Relaxed structures from a DFT study of a vacancy of Ga in GaP (F-43m)

They can include metastable forms, forms that only their symmetry keeps from distorting, and reference structures, such as a clean host or a free molecule. Many lattices were held, and may come from another functional. Learned potentials proposed many of the starting structures, and made any amorphous part.

A supercell with the defect (107 Ga and 108 P atoms, charge -1, net moment 2 μB), relaxed in HSE06:
215
Lattice="0 0 16.3558 0 16.3559 0 -16.3559 0 0" pbc="T T T"
Ga -5.432 0.002 -0.001
Ga -0.002 5.434 -0.001
Ga -13.633 8.176 0
Ga -16.354 10.913 0.002
Ga -10.907 10.907 0.002
Ga -5.437 10.921 -0.001
Ga -13.651 13.646 0.001
Ga -8.175 13.634 0
Ga -2.67 13.692 0.005
Ga -10.914 16.353 0.002
P -15.037 1.275 1.324
P -4.064 1.372 1.34
P -1.375 4.069 1.34
P -1.249 15.049 1.308
P -9.543 1.362 1.36
P -12.293 4.065 1.353
P -6.811 4.086 1.359
P -14.997 6.811 1.359
P -9.546 6.808 1.359
P -4.088 6.812 1.359
P -12.266 9.538 1.363
P -6.808 9.546 1.359
P -1.363 9.542 1.361
P -14.989 12.263 1.373
P -9.538 12.267 1.363
P -4.063 12.294 1.353
P -12.265 14.986 1.37
P -6.81 14.997 1.359
Ga -13.651 -0.001 2.709
Ga -8.175 0 2.722
Ga -10.915 2.72 2.72
Ga -5.433 2.715 2.707
Ga -0.006 2.682 2.674
Ga -13.638 5.441 2.719
Ga -8.176 5.446 2.72
Ga -2.718 5.436 2.708
Ga -10.905 8.173 2.724
Ga -5.448 8.177 2.72
Ga -0.001 8.176 2.722
Ga -13.63 10.902 2.726
Ga -8.173 10.905 2.724
Ga -2.722 10.915 2.721
Ga -10.903 13.63 2.726
Ga -5.439 13.637 2.719
Ga -0.011 13.65 2.706
Ga -2.671 16.351 2.664
P -12.272 1.357 4.085
P -6.809 1.364 4.081
P -1.363 1.36 4.083
P -15.002 4.066 4.065
P -9.545 4.085 4.082
P -4.087 4.087 4.082
P -12.271 6.808 4.085
P -6.816 6.815 4.084
P -1.365 6.809 4.082
P -14.993 9.537 4.09
P -9.54 9.54 4.087
P -4.087 9.545 4.083
P -12.265 12.264 4.091
P -6.809 12.271 4.085
P -1.358 12.269 4.087
P -14.988 14.983 4.093
P -9.538 14.993 4.089
P -4.064 15.002 4.063
Ga -5.437 0.001 5.435
Ga -13.636 2.721 5.442
Ga -8.177 2.723 5.444
Ga -2.723 2.722 5.443
Ga -10.907 5.448 5.449
Ga -5.45 5.449 5.444
Ga -0.003 5.439 5.437
Ga -8.177 8.177 5.449
Ga -2.724 8.178 5.445
Ga -5.449 10.906 5.449
Ga 0.001 10.906 5.45
Ga -2.722 13.635 5.442
Ga -16.354 16.354 5.443
Ga -10.907 16.354 5.449
Ga -13.632 8.173 5.451
Ga -10.904 10.903 5.452
Ga -13.63 13.629 5.454
Ga -8.173 13.632 5.451
P -14.995 1.362 6.814
P -9.543 1.363 6.812
P -4.088 1.363 6.812
P -12.272 4.086 6.811
P -6.818 4.09 6.809
P -1.364 4.087 6.812
P -14.996 6.808 6.81
P -9.544 6.815 6.812
P -4.09 6.817 6.809
P -12.269 9.54 6.816
P -6.815 9.544 6.812
P -1.364 9.543 6.813
P -14.993 12.266 6.819
P -9.54 12.269 6.816
P -4.087 12.272 6.811
P -12.266 14.992 6.818
P -6.808 14.996 6.809
P -1.363 14.995 6.813
Ga -13.633 0 8.18
Ga -8.178 0.003 8.177
Ga -2.723 0.003 8.18
Ga -10.91 2.723 8.178
Ga -5.454 2.726 8.174
Ga -0.004 2.723 8.18
Ga -13.635 5.447 8.179
Ga -8.18 5.451 8.175
Ga -2.727 5.453 8.174
Ga -10.907 8.177 8.178
Ga -5.452 8.18 8.176
Ga -0.003 8.178 8.177
Ga -13.632 10.905 8.182
Ga -8.177 10.906 8.179
Ga -2.724 10.91 8.178
Ga -10.905 13.632 8.182
Ga -5.448 13.635 8.179
Ga -0.001 13.633 8.18
P -12.274 1.365 9.546
P -6.816 1.364 9.54
P -1.365 1.365 9.546
P -14.996 4.088 9.543
P -9.546 4.09 9.538
P -4.093 4.092 9.534
P -12.271 6.815 9.54
P -6.819 6.818 9.538
P -1.365 6.817 9.539
P -14.996 9.545 9.547
P -9.544 9.544 9.541
P -4.09 9.546 9.539
P -12.271 12.271 9.547
P -6.816 12.272 9.541
P -1.365 12.274 9.546
P -14.997 14.996 9.544
P -9.546 14.996 9.548
P -4.088 14.996 9.544
Ga -10.919 0.002 10.917
Ga -5.445 0.009 10.911
Ga -0.002 0.001 10.921
Ga -13.647 2.718 10.919
Ga -8.181 2.726 10.903
Ga -2.733 2.732 10.909
Ga -10.911 5.45 10.906
Ga -0.009 5.447 10.909
Ga -5.454 5.454 10.902
Ga -13.635 8.177 10.909
Ga -8.18 8.18 10.904
Ga -2.727 8.182 10.903
Ga -10.907 10.907 10.908
Ga -5.45 10.911 10.906
Ga -0.003 10.918 10.917
Ga -13.638 13.637 10.914
Ga -8.176 13.636 10.91
Ga -2.718 13.647 10.919
P -15.017 1.377 12.286
P -9.544 1.364 12.269
P -4.085 1.365 12.27
P -12.273 4.088 12.268
P -6.821 4.092 12.264
P -1.366 4.089 12.266
P -14.996 6.812 12.268
P -9.546 6.817 12.266
P -4.093 6.821 12.264
P -12.272 9.545 12.27
P -6.818 9.546 12.266
P -1.364 9.544 12.269
P -15.002 12.29 12.289
P -9.545 12.273 12.271
P -4.088 12.273 12.269
P -12.293 15.002 12.29
P -6.811 14.996 12.27
P -1.375 15.016 12.287
Ga -8.175 0.003 13.633
Ga -10.912 2.723 13.633
Ga -5.445 2.732 13.624
Ga -13.647 5.437 13.638
Ga -2.733 5.446 13.623
Ga -8.181 5.453 13.629
Ga -10.91 8.178 13.633
Ga -5.454 8.182 13.63
Ga -0.004 8.175 13.633
Ga -13.636 10.914 13.635
Ga -8.177 10.911 13.633
Ga -2.724 10.912 13.634
Ga -10.915 13.636 13.635
Ga -5.433 13.649 13.641
Ga -13.687 0.006 13.674
Ga -2.663 0.095 13.692
Ga -0.097 2.67 13.686
Ga -0.007 13.681 13.673
P -12.274 1.362 14.994
P -6.809 1.364 14.992
P -15.017 4.069 14.979
P -9.544 4.087 14.992
P -4.085 4.085 14.991
P -12.274 6.809 14.991
P -6.816 6.816 14.992
P -1.365 6.809 14.991
P -14.995 9.542 14.994
P -9.543 9.544 14.993
P -4.088 9.544 14.992
P -12.272 12.271 14.999
P -6.809 12.275 14.991
P -1.363 12.272 14.996
P -9.543 14.995 14.994
P -4.064 15.016 14.984
P -1.224 1.233 15.122
P -15.036 15.03 15.078
Ga -13.687 2.681 16.349
Ga -2.663 2.664 16.261
Ga -5.445 5.445 16.346
Ga -8.175 2.722 16.352
Ga -10.919 5.438 16.354
Ga -8.178 8.178 16.353
Ga -2.723 8.175 16.353
